Relaxed structures from a DFT study of P on Sb's site at the intrinsic stacking fault on (111) in AlSb (F-43m)

They can include metastable forms, forms that only their symmetry keeps from distorting, and reference structures, such as a clean host or a free molecule. Many lattices were held, and may come from another functional. Learned potentials proposed many of the starting structures, and made any amorphous part.

A periodic cell with the fault and a point defect at one site (96 Al, 1 P and 95 Sb atoms), relaxed in r2SCAN:
192
Lattice="13.1117 -7.5701 0 0 15.1401 0 0 0 28.5801" pbc="T T T"
Sb 6.566 -3.791 2.67
Sb 10.928 -3.786 2.667
Sb 0.001 0 2.664
Sb 4.371 -0.001 2.667
Sb 8.742 0 2.657
Sb 2.185 3.785 2.667
Sb 6.547 3.779 2.67
Sb 10.927 3.786 2.667
Sb 0.001 7.58 2.67
Sb 4.371 7.57 2.657
Sb 8.742 7.569 2.667
Sb 2.186 11.356 2.667
Al 8.751 -5.052 3.575
Al 2.185 -1.261 3.561
Al 6.559 -1.264 3.554
Al 10.928 -1.259 3.554
Al 0.001 2.521 3.561
Al 4.362 2.518 3.575
Al 8.739 2.522 3.554
Al 2.186 6.311 3.554
Al 6.554 6.306 3.554
Al 10.929 6.309 3.561
Al 0.001 10.104 3.575
Al 4.374 10.092 3.554
Sb 2.185 -1.261 6.241
Sb 6.561 -1.265 6.231
Sb 10.928 -1.257 6.231
Sb 0 2.522 6.241
Sb 8.737 2.521 6.231
Sb 2.185 6.313 6.23
Sb 6.552 6.305 6.23
Sb 10.928 6.309 6.241
Sb 4.376 10.091 6.231
Sb 8.76 -5.058 6.259
Sb 4.352 2.512 6.259
Sb 0.001 10.115 6.259
Al 4.374 -2.525 7.12
Al 8.747 -2.525 7.127
Al 6.553 1.257 7.127
Al 10.926 1.266 7.127
Al 4.366 5.045 7.127
Al 8.739 5.045 7.12
Al 0.001 5.05 7.12
Al 2.188 8.836 7.127
Al 6.56 8.827 7.127
Al 10.95 -6.322 7.167
Al 2.163 1.248 7.166
Al 0.001 12.643 7.167
Sb 4.374 -2.525 9.793
Sb 8.748 -2.523 9.802
Sb 6.553 1.256 9.801
Sb 10.924 1.267 9.801
Sb 0 5.05 9.793
Sb 4.365 5.046 9.801
Sb 8.739 5.045 9.793
Sb 2.189 8.837 9.801
Sb 6.559 8.826 9.802
Sb 10.963 -6.329 9.858
Sb 2.149 1.24 9.857
Sb 0.001 12.658 9.858
Al 6.56 -3.787 10.688
Al 10.934 -3.787 10.698
Al 4.366 -0.005 10.698
Al 8.742 0 10.701
Al 2.179 3.782 10.697
Al 6.553 3.783 10.688
Al 10.926 3.792 10.698
Al 0.001 7.574 10.688
Al 4.371 7.569 10.701
Al 8.747 7.565 10.698
Al 2.187 11.362 10.698
Al 0 0 10.931
Sb 6.565 -3.79 13.373
Sb 10.962 -3.842 13.381
P 0 -0.001 13.387
Sb 4.303 -0.003 13.38
Sb 8.741 0 13.389
Sb 2.15 3.727 13.38
Sb 6.547 3.779 13.373
Sb 10.958 3.844 13.38
Sb 0.001 7.58 13.373
Sb 4.371 7.569 13.389
Sb 8.809 7.567 13.38
Sb 2.155 11.413 13.38
Al 11.112 -6.415 14.204
Al 2 1.154 14.204
Al 0.001 12.829 14.204
Al 8.767 -2.551 14.274
Al 4.376 -2.527 14.268
Al 6.518 1.252 14.274
Al 10.938 1.298 14.273
Al 4.344 5.018 14.273
Al 8.736 5.043 14.268
Al 0 5.052 14.268
Al 6.593 8.822 14.273
Al 2.175 8.868 14.274
Sb 10.96 -6.328 16.908
Sb 2.15 1.241 16.908
Sb 0 12.656 16.908
Sb 4.378 -2.527 16.953
Sb 8.749 -2.528 16.959
Sb 6.547 1.257 16.959
Sb 10.928 1.271 16.959
Sb 4.363 5.041 16.959
Sb 8.734 5.042 16.954
Sb 0 5.055 16.953
Sb 2.185 8.841 16.959
Sb 6.565 8.828 16.959
Al 10.937 -3.803 17.829
Al 4.35 0 17.829
Al 8.742 0.001 17.847
Al 2.175 3.766 17.829
Al 10.937 3.803 17.829
Al 4.371 7.569 17.847
Al 8.762 7.57 17.829
Al 2.175 11.373 17.829
Al 6.562 -3.788 17.853
Al 0 0 17.889
Al 6.551 3.781 17.853
Al 0.001 7.576 17.853
Sb 6.556 -3.785 20.528
Sb 10.928 -3.795 20.512
Sb 4.361 0.002 20.512
Sb 8.741 0 20.524
Sb 2.183 3.775 20.512
Sb 6.555 3.784 20.528
Sb 10.934 3.791 20.512
Sb 0 7.57 20.528
Sb 4.371 7.57 20.524
Sb 8.75 7.573 20.512
Sb 2.178 11.361 20.512
Sb 0 0 20.556
Al 8.743 -5.048 21.417
Al 2.189 -1.264 21.428
Al 6.55 -1.258 21.411
Al 10.926 -1.269 21.411
Al 0 2.527 21.428
Al 4.368 2.522 21.416
Al 8.748 2.527 21.411
Al 2.186 6.301 21.411
Al 6.562 6.312 21.411
Al 10.923 6.306 21.429
Al 0 10.096 21.417
Al 4.364 10.097 21.411
Sb 8.742 -5.048 24.095
Sb 2.188 -1.263 24.106
Sb 6.553 -1.261 24.092
Sb 10.927 -1.265 24.092
Sb 0 2.526 24.106
Sb 4.37 2.522 24.095
Sb 8.744 2.525 24.092
Sb 2.185 6.305 24.092
Sb 6.559 6.309 24.092
Sb 10.924 6.307 24.106
Sb 0 10.094 24.095
Sb 4.368 10.095 24.092
Al 10.926 -6.308 24.995
Al 4.373 -2.525 24.998
Al 8.74 -2.523 24.987
Al 2.187 1.262 24.995
Al 6.557 1.262 24.987
Al 10.927 1.26 24.987
Al 0 5.049 24.998
Al 4.372 5.047 24.987
Al 8.739 5.045 24.998
Al 2.185 8.83 24.987
Al 6.555 8.833 24.987
Al 0 12.615 24.995
Sb 10.927 -6.309 27.674
Sb 4.374 -2.526 27.677
Sb 8.742 -2.524 27.667
Sb 2.186 1.262 27.673
Sb 6.556 1.261 27.667
Sb 10.927 1.262 27.667
Sb 4.371 5.046 27.667
Sb 8.738 5.044 27.677
Sb 0.001 5.05 27.677
Sb 2.185 8.832 27.667
Sb 6.557 8.831 27.667
Sb 0 12.616 27.674
Al 6.561 -3.788 28.57
Al 10.927 -3.785 28.567
Al 0.001 0 28.566
Al 4.372 0 28.567
Al 8.742 0 28.56
Al 2.187 3.785 28.567
Al 6.551 3.782 28.57
Al 10.927 3.784 28.567
Al 0.001 7.576 28.57
Al 4.371 7.57 28.559
Al 8.741 7.57 28.567
Al 2.186 11.354 28.567

A periodic cell with the fault and a point defect at one site (96 Al, 1 P and 95 Sb atoms), relaxed in r2SCAN:
192
Lattice="13.1117 -7.5701 0 0 15.1401 0 0 0 28.5801" pbc="T T T"
Sb 6.557 -3.785 2.661
Sb 10.925 -3.784 2.653
Sb 0 0 2.659
Sb 4.371 0 2.658
Sb 8.742 -0.001 2.661
Sb 2.186 3.785 2.659
Sb 6.558 3.786 2.653
Sb 10.925 3.785 2.661
Sb 0.001 7.571 2.661
Sb 4.37 7.572 2.661
Sb 8.74 7.569 2.661
Sb 2.185 11.354 2.652
Al 8.744 -5.048 3.555
Al 13.11 -5.045 3.55
Al 6.556 -1.261 3.554
Al 10.929 -1.263 3.556
Al 4.373 2.525 3.55
Al 8.739 2.522 3.555
Al 2.186 6.308 3.554
Al 6.554 6.307 3.555
Al 10.927 6.309 3.554
Al 0.001 10.096 3.555
Al 4.37 10.096 3.555
Al 2.186 13.876 3.55
Sb 8.746 -5.049 6.235
Sb 2.186 -1.263 6.23
Sb 6.556 -1.262 6.232
Sb 10.931 -1.264 6.236
Sb -0.001 2.524 6.23
Sb 4.372 2.524 6.23
Sb 8.737 2.521 6.236
Sb 2.185 6.308 6.232
Sb 6.551 6.306 6.236
Sb 10.927 6.309 6.232
Sb 0 10.099 6.235
Sb 4.371 10.099 6.235
Al 10.932 -6.312 7.134
Al 4.371 -2.517 7.135
Al 8.742 -2.524 7.124
Al 2.186 1.262 7.118
Al 6.551 1.258 7.135
Al 10.927 1.262 7.124
Al 0.006 5.044 7.135
Al 4.365 5.044 7.135
Al 8.741 5.047 7.124
Al 2.185 8.832 7.124
Al 6.556 8.832 7.124
Al 0 12.623 7.134
Sb 10.939 -6.313 9.815
Sb 4.369 -2.511 9.815
Sb 8.739 -2.522 9.799
Sb 2.186 1.262 9.796
Sb 6.544 1.257 9.815
Sb 10.926 1.262 9.8
Sb 0.01 5.039 9.815
Sb 4.361 5.039 9.815
Sb 8.743 5.048 9.799
Sb 2.185 8.83 9.799
Sb 6.556 8.832 9.8
Sb 0.002 12.63 9.815
Al 6.554 -3.784 10.7
Al 10.925 -3.784 10.697
Al 0.02 0.011 10.737
Al 4.351 0.011 10.737
Al 8.739 0.002 10.699
Al 2.186 3.763 10.737
Al 6.558 3.786 10.697
Al 10.93 3.787 10.699
Al 0 7.567 10.7
Al 4.371 7.567 10.699
Al 8.744 7.572 10.699
Al 2.185 11.353 10.697
Sb 6.551 -3.783 13.387
Sb 10.924 -3.783 13.381
Sb 0.035 0.02 13.44
Sb 4.336 0.02 13.44
Sb 8.737 0.002 13.386
Sb 2.186 3.746 13.44
Sb 6.559 3.787 13.381
Sb 10.931 3.786 13.386
Sb -0.001 7.565 13.387
Sb 4.371 7.565 13.386
Sb 8.745 7.573 13.386
Sb 2.185 11.352 13.381
Al 10.931 -6.304 14.286
Al 8.738 -2.522 14.281
Al 13.11 -2.53 14.287
Al 6.551 1.266 14.286
Al 10.926 1.261 14.284
Al 4.372 5.04 14.287
Al 8.744 5.048 14.281
Al 2.185 8.829 14.281
Al 6.556 8.831 14.284
Al 0.006 12.619 14.286
Al 4.364 12.619 14.286
Al 2.185 1.262 14.509
Sb 10.993 -6.305 16.969
Sb 4.335 -2.467 16.969
Sb 8.733 -2.519 16.967
P 2.185 1.262 16.967
Sb 6.49 1.265 16.969
Sb 10.927 1.261 16.971
Sb 0.031 4.988 16.969
Sb 4.341 4.988 16.969
Sb 8.75 5.051 16.967
Sb 2.186 8.823 16.966
Sb 6.557 8.832 16.971
Sb 0.036 12.672 16.969
Al 0.185 0.106 17.781
Al 4.186 0.108 17.781
Al 2.186 3.572 17.782
Al 6.529 -3.76 17.854
Al 10.923 -3.783 17.856
Al 8.706 0.012 17.854
Al 6.56 3.787 17.856
Al 10.955 3.81 17.854
Al 0.009 7.534 17.854
Al 4.364 7.534 17.854
Al 8.777 7.582 17.854
Al 2.186 11.351 17.856
Sb 10.929 -3.786 20.532
Sb 0.034 0.019 20.473
Sb 4.336 0.02 20.473
Sb 8.735 0.005 20.527
Sb 13.11 -0.008 20.527
Sb 2.185 3.746 20.473
Sb 6.554 3.784 20.532
Sb 10.934 3.787 20.527
Sb 4.373 7.563 20.527
Sb 8.747 7.575 20.527
Sb 2.185 11.357 20.532
Sb 6.549 11.357 20.527
Al 8.74 -5.041 21.419
Al 2.185 -1.254 21.42
Al 10.921 -1.263 21.419
Al 6.53 -1.247 21.381
Al 0.006 2.519 21.42
Al 4.364 2.52 21.42
Al 8.743 2.529 21.419
Al 2.186 6.279 21.381
Al 6.562 6.307 21.419
Al 10.952 6.323 21.381
Al 0.004 10.089 21.419
Al 4.367 10.089 21.419
Sb 8.738 -5.044 24.096
Sb 2.185 -1.26 24.097
Sb 6.542 -1.254 24.068
Sb 10.923 -1.261 24.096
Sb 0.001 2.522 24.096
Sb 4.369 2.523 24.096
Sb 8.744 2.526 24.096
Sb 2.185 6.292 24.068
Sb 6.559 6.31 24.096
Sb 10.941 6.316 24.068
Sb 0.001 10.09 24.096
Sb 4.37 10.09 24.096
Al 10.926 -6.308 24.985
Al 4.37 -2.524 24.985
Al 8.729 -2.516 24.975
Al 2.185 1.262 24.993
Al 6.556 1.262 24.985
Al 10.926 1.261 24.991
Al 0 5.046 24.985
Al 4.371 5.047 24.985
Al 8.754 5.054 24.975
Al 2.185 8.817 24.975
Al 6.556 8.832 24.992
Al 0.001 12.616 24.985
Sb 10.926 -6.309 27.664
Sb 4.371 -2.523 27.664
Sb 8.735 -2.52 27.657
Sb 2.185 1.262 27.67
Sb 6.557 1.261 27.664
Sb 10.927 1.262 27.669
Sb 0 5.047 27.664
Sb 4.371 5.048 27.664
Sb 8.747 5.05 27.657
Sb 2.185 8.825 27.657
Sb 6.556 8.832 27.669
Sb -0.001 12.617 27.664
Al 6.556 -3.784 28.562
Al 10.923 -3.783 28.552
Al -0.001 0 28.56
Al 4.372 0 28.56
Al 8.741 0 28.562
Al 2.186 3.786 28.56
Al 6.56 3.787 28.552
Al 10.927 3.785 28.561
Al 0.001 7.57 28.562
Al 4.37 7.57 28.562
Al 8.742 7.57 28.562
Al 2.185 11.351 28.552

A periodic cell with the fault and a point defect at one site (96 Al, 1 P and 95 Sb atoms), relaxed in r2SCAN:
192
Lattice="13.1117 -7.5701 0 0 15.1401 0 0 0 28.5801" pbc="T T T"
Al 10.934 -3.79 0.008
Al 6.546 3.78 0.007
Al 2.184 11.365 0.007
Sb 6.558 -3.786 2.665
Sb 10.944 -3.795 2.691
Sb 0 0.001 2.671
Sb 4.368 0.001 2.671
Sb 8.743 -0.002 2.665
Sb 2.184 3.784 2.671
Sb 6.537 3.775 2.691
Sb 10.922 3.784 2.665
Sb 0 7.574 2.665
Sb 4.369 7.573 2.665
Sb 8.738 7.568 2.665
Sb 2.184 11.376 2.691
Al 6.556 -1.262 3.557
Al 10.929 -1.262 3.56
Al 2.185 -1.235 3.596
Al 0.022 2.51 3.596
Al 4.347 2.51 3.596
Al 8.738 2.521 3.56
Al 13.11 2.527 3.56
Al 2.184 6.31 3.557
Al 6.551 6.308 3.56
Al 10.925 6.308 3.557
Al 4.371 10.097 3.56
Al 8.743 10.091 3.56
Sb 8.742 -5.048 6.235
Sb 6.55 -1.259 6.231
Sb 10.928 -1.261 6.236
Sb 8.74 2.522 6.235
Sb 2.185 6.302 6.231
Sb 6.554 6.309 6.235
Sb 10.931 6.311 6.231
Sb -0.001 10.095 6.235
Sb 4.371 10.095 6.235
Sb 2.185 -1.217 6.288
Sb 0.038 2.501 6.288
Sb 4.332 2.501 6.288
Al 10.932 -6.303 7.124
Al 8.737 -2.521 7.115
Al 13.11 -2.53 7.124
Al 6.55 1.267 7.124
Al 10.926 1.262 7.129
Al 4.372 5.04 7.124
Al 8.745 5.049 7.115
Al 2.185 8.827 7.115
Al 6.556 8.832 7.129
Al 0.007 12.619 7.124
Al 4.363 12.619 7.124
Al 2.186 1.262 7.357
Sb 10.993 -6.31 9.795
Sb 4.34 -2.466 9.795
Sb 8.735 -2.519 9.789
P 2.186 1.262 9.801
Sb 6.491 1.26 9.795
Sb 10.927 1.262 9.804
Sb 0.035 4.991 9.795
Sb 4.337 4.991 9.795
Sb 8.749 5.051 9.789
Sb 2.186 8.824 9.789
Sb 6.557 8.832 9.804
Sb 0.032 12.675 9.795
Al 0.186 0.107 10.617
Al 4.187 0.107 10.617
Al 2.186 3.572 10.617
Al 6.532 -3.758 10.687
Al 10.926 -3.784 10.676
Al 8.707 0.008 10.687
Al 6.558 3.786 10.676
Al 10.951 3.812 10.687
Al 0.012 7.536 10.687
Al 4.36 7.536 10.687
Al 8.778 7.578 10.687
Al 2.186 11.354 10.676
Sb 0.036 0.02 13.321
Sb 4.337 0.02 13.321
Sb 2.186 3.745 13.321
Sb 6.55 -3.78 13.372
Sb 10.922 -3.782 13.363
Sb 8.735 0.003 13.372
Sb 6.563 3.788 13.364
Sb 10.934 3.79 13.372
Sb 0.002 7.562 13.372
Sb 4.371 7.562 13.372
Sb 8.75 7.573 13.372
Sb 2.186 11.348 13.363
Al 10.948 -6.309 14.246
Al 4.362 -2.506 14.247
Al 6.536 1.261 14.247
Al 0.012 5.029 14.247
Al 4.361 5.029 14.247
Al 0.01 12.635 14.246
Al 8.738 -2.521 14.271
Al 2.186 1.262 14.308
Al 10.927 1.262 14.268
Al 8.746 5.049 14.271
Al 2.186 8.827 14.271
Al 6.557 8.831 14.268
Sb 10.936 -6.312 16.941
Sb 4.372 -2.514 16.941
Sb 6.549 1.258 16.941
Sb 0.009 5.042 16.941
Sb 4.365 5.042 16.941
Sb 0.002 12.626 16.941
Sb 8.744 -2.524 16.958
Sb 2.187 1.262 16.986
Sb 10.928 1.262 16.957
Sb 8.74 5.046 16.958
Sb 2.187 8.834 16.958
Sb 6.557 8.832 16.956
Al 6.554 -3.781 17.847
Al 10.935 -3.789 17.842
Al 8.738 0.002 17.847
Al 6.551 3.782 17.842
Al 10.932 3.789 17.847
Al 0.003 7.566 17.847
Al 4.371 7.566 17.847
Al 8.747 7.572 17.847
Al 2.187 11.363 17.842
Al 4.375 -0.002 17.863
Al 2.187 3.789 17.863
Al 13.11 7.569 17.863
Sb 6.555 -3.783 20.527
Sb 10.929 -3.786 20.522
Sb 4.374 -0.001 20.539
Sb 8.74 0.001 20.527
Sb 2.186 3.788 20.539
Sb 6.555 3.784 20.522
Sb 10.929 3.787 20.526
Sb 0.001 7.568 20.527
Sb 4.371 7.568 20.527
Sb 8.744 7.571 20.526
Sb 13.11 7.569 20.538
Sb 2.186 11.357 20.522
Al 8.742 -5.045 21.419
Al 2.186 -1.263 21.426
Al 6.559 -1.263 21.431
Al 10.926 -1.263 21.419
Al -0.001 2.524 21.426
Al 4.373 2.524 21.427
Al 8.741 2.525 21.419
Al 2.186 6.312 21.431
Al 6.557 6.308 21.419
Al 10.924 6.307 21.431
Al 0.002 10.093 21.419
Al 4.37 10.093 21.419
Sb 8.742 -5.046 24.1
Sb 2.185 -1.263 24.105
Sb 6.559 -1.263 24.111
Sb 10.926 -1.263 24.1
Sb -0.001 2.524 24.105
Sb 4.371 2.524 24.105
Sb 8.74 2.524 24.1
Sb 2.185 6.312 24.11
Sb 6.555 6.307 24.1
Sb 10.923 6.307 24.11
Sb 0 10.094 24.1
Sb 4.369 10.094 24.1
Al 10.925 -6.308 25
Al 4.37 -2.524 25
Al 8.746 -2.526 25.003
Al 2.185 1.262 24.997
Al 6.556 1.262 25
Al 10.926 1.262 24.993
Al -0.001 5.047 25
Al 4.371 5.047 25
Al 8.736 5.044 25.003
Al 2.185 8.838 25.003
Al 6.556 8.832 24.992
Al 0 12.616 25
Sb 10.926 -6.309 27.679
Sb 4.37 -2.523 27.679
Sb 8.749 -2.528 27.684
Sb 2.184 1.262 27.675
Sb 6.555 1.261 27.679
Sb 10.925 1.262 27.671
Sb 0 5.047 27.679
Sb 4.369 5.047 27.679
Sb 8.732 5.042 27.684
Sb 2.184 8.842 27.684
Sb 6.555 8.832 27.671
Sb -0.001 12.617 27.679
Al 6.557 -3.786 28.568
Al 0.001 0.001 28.572
Al 4.368 0.001 28.572
Al 8.742 -0.001 28.568
Al 2.184 3.783 28.572
Al 10.923 3.784 28.568
Al 0 7.573 28.568
Al 4.369 7.573 28.568
Al 8.738 7.569 28.568

A periodic cell with the fault and a point defect at one site (96 Al, 1 P and 95 Sb atoms), relaxed in r2SCAN:
192
Lattice="13.1117 -7.5701 0 0 15.1401 0 0 0 28.5801" pbc="T T T"
Al 0 0.001 0.214
Sb 6.549 -3.781 2.658
Sb 10.959 -3.84 2.661
P -0.001 0.003 2.659
Sb 4.305 0 2.66
Sb 8.741 0 2.666
Sb 2.153 3.731 2.661
Sb 6.562 3.789 2.658
Sb 10.958 3.841 2.661
Sb 0 7.564 2.658
Sb 4.371 7.571 2.666
Sb 8.807 7.57 2.661
Sb 2.154 11.413 2.66
Al 8.741 -5.046 3.541
Al 6.521 -1.251 3.545
Al 10.936 -1.295 3.545
Al 2 -1.154 3.473
Al 0.001 2.314 3.474
Al 4.371 2.524 3.541
Al 8.767 2.548 3.545
Al 2.177 6.275 3.545
Al 6.591 6.318 3.545
Al 11.111 6.414 3.473
Al 0 10.094 3.541
Al 4.345 10.12 3.545
Sb 8.744 -5.047 6.219
Sb 6.55 -1.256 6.219
Sb 10.925 -1.268 6.219
Sb 2.151 -1.241 6.165
Sb 0 2.486 6.166
Sb 4.368 2.523 6.219
Sb 8.748 2.526 6.219
Sb 2.187 6.303 6.219
Sb 6.562 6.314 6.219
Sb 10.959 6.328 6.165
Sb 0 10.097 6.219
Sb 4.364 10.097 6.219
Al 10.932 -6.311 7.111
Al 4.345 -2.508 7.075
Al 8.736 -2.525 7.109
Al 2.18 1.259 7.111
Al 6.556 1.268 7.109
Al 10.931 1.259 7.109
Al 0 5.019 7.076
Al 4.376 5.046 7.109
Al 8.766 5.062 7.075
Al 2.181 8.83 7.11
Al 6.555 8.838 7.11
Al 0 12.624 7.11
Sb 10.928 -6.308 9.786
Sb 4.356 -2.514 9.761
Sb 8.738 -2.522 9.786
Sb 2.184 1.262 9.786
Sb 6.557 1.265 9.786
Sb 10.928 1.26 9.786
Sb 0 5.031 9.762
Sb 4.374 5.048 9.786
Sb 8.755 5.056 9.761
Sb 2.184 8.83 9.786
Sb 6.554 8.835 9.786
Sb 0 12.619 9.786
Al 6.544 -3.777 10.673
Al 10.926 -3.785 10.683
Al 0 0.001 10.689
Al 4.37 0.002 10.682
Al 8.741 0.001 10.685
Al 2.186 3.785 10.682
Al 6.568 3.793 10.673
Al 10.928 3.786 10.682
Al 0 7.558 10.673
Al 4.371 7.571 10.685
Al 8.742 7.572 10.682
Al 2.184 11.356 10.682
Sb 6.551 -3.781 13.365
Sb 10.926 -3.784 13.373
Sb 0 0.001 13.377
Sb 4.37 0 13.372
Sb 8.741 0.001 13.374
Sb 2.185 3.786 13.373
Sb 6.561 3.789 13.365
Sb 10.925 3.786 13.372
Sb 0 7.565 13.365
Sb 4.37 7.571 13.374
Sb 8.741 7.57 13.373
Sb 2.186 11.356 13.372
Al 10.925 -6.307 14.276
Al 4.369 -2.522 14.28
Al 8.738 -2.524 14.273
Al 2.186 1.263 14.276
Al 6.555 1.265 14.273
Al 10.928 1.261 14.273
Al 0 5.046 14.28
Al 4.373 5.046 14.273
Al 8.741 5.048 14.28
Al 2.182 8.831 14.273
Al 6.555 8.835 14.273
Al -0.001 12.616 14.276
Sb 10.926 -6.307 16.966
Sb 4.373 -2.523 16.97
Sb 8.741 -2.524 16.963
Sb 2.186 1.263 16.966
Sb 6.555 1.263 16.963
Sb 10.928 1.263 16.963
Sb 0 5.049 16.971
Sb 4.371 5.047 16.963
Sb 8.74 5.047 16.971
Sb 2.185 8.833 16.963
Sb 6.557 8.833 16.963
Sb 0 12.617 16.966
Al 6.56 -3.786 17.867
Al 10.926 -3.784 17.864
Al 0 0.001 17.862
Al 4.371 0.002 17.864
Al 8.742 0.001 17.858
Al 2.186 3.786 17.864
Al 6.553 3.784 17.867
Al 10.927 3.786 17.864
Al 0 7.575 17.867
Al 4.371 7.571 17.859
Al 8.741 7.572 17.864
Al 2.185 11.356 17.864
Sb 6.564 -3.789 20.547
Sb 10.928 -3.785 20.543
Sb 0 0.001 20.539
Sb 4.37 0 20.543
Sb 8.741 0 20.536
Sb 2.185 3.786 20.543
Sb 6.549 3.781 20.547
Sb 10.926 3.786 20.543
Sb 0 7.579 20.547
Sb 4.371 7.571 20.536
Sb 8.742 7.57 20.543
Sb 2.186 11.356 20.543
Al 8.75 -5.051 21.45
Al 2.184 -1.26 21.436
Al 6.558 -1.262 21.432
Al 10.927 -1.259 21.432
Al 0 2.522 21.436
Al 4.363 2.519 21.449
Al 8.74 2.523 21.432
Al 2.185 6.311 21.432
Al 6.555 6.308 21.432
Al 10.928 6.31 21.436
Al 0 10.104 21.449
Al 4.373 10.094 21.432
Sb 8.759 -5.056 24.134
Sb 2.185 -1.261 24.115
Sb 6.558 -1.264 24.109
Sb 10.928 -1.258 24.109
Sb 0 2.523 24.116
Sb 4.353 2.514 24.133
Sb 8.738 2.523 24.109
Sb 2.185 6.312 24.109
Sb 6.554 6.307 24.109
Sb 10.927 6.309 24.116
Sb 0 10.114 24.133
Sb 4.374 10.093 24.109
Al 10.949 -6.321 25.039
Al 4.372 -2.523 25.003
Al 8.745 -2.524 25.004
Al 2.163 1.249 25.039
Al 6.553 1.26 25.004
Al 10.926 1.266 25.004
Al 0.001 5.049 25.003
Al 4.368 5.046 25.004
Al 8.74 5.046 25.002
Al 2.186 8.836 25.004
Al 6.559 8.83 25.004
Al 0.001 12.643 25.039
Sb 10.963 -6.329 27.731
Sb 4.366 -2.52 27.677
Sb 8.742 -2.524 27.679
Sb 2.148 1.241 27.73
Sb 6.555 1.261 27.679
Sb 10.927 1.263 27.679
Sb 0.001 5.042 27.677
Sb 4.37 5.047 27.679
Sb 8.746 5.05 27.677
Sb 2.186 8.834 27.679
Sb 6.557 8.832 27.679
Sb 0 12.66 27.73
Al 6.552 -3.782 28.563
Al 10.925 -3.791 28.569
Al 4.366 0.006 28.569
Al 8.742 0.001 28.571
Al 2.188 3.779 28.569
Al 6.56 3.787 28.563
Al 10.934 3.787 28.569
Al 0 7.567 28.563
Al 4.371 7.571 28.571
Al 8.746 7.576 28.569
Al 2.178 11.357 28.569
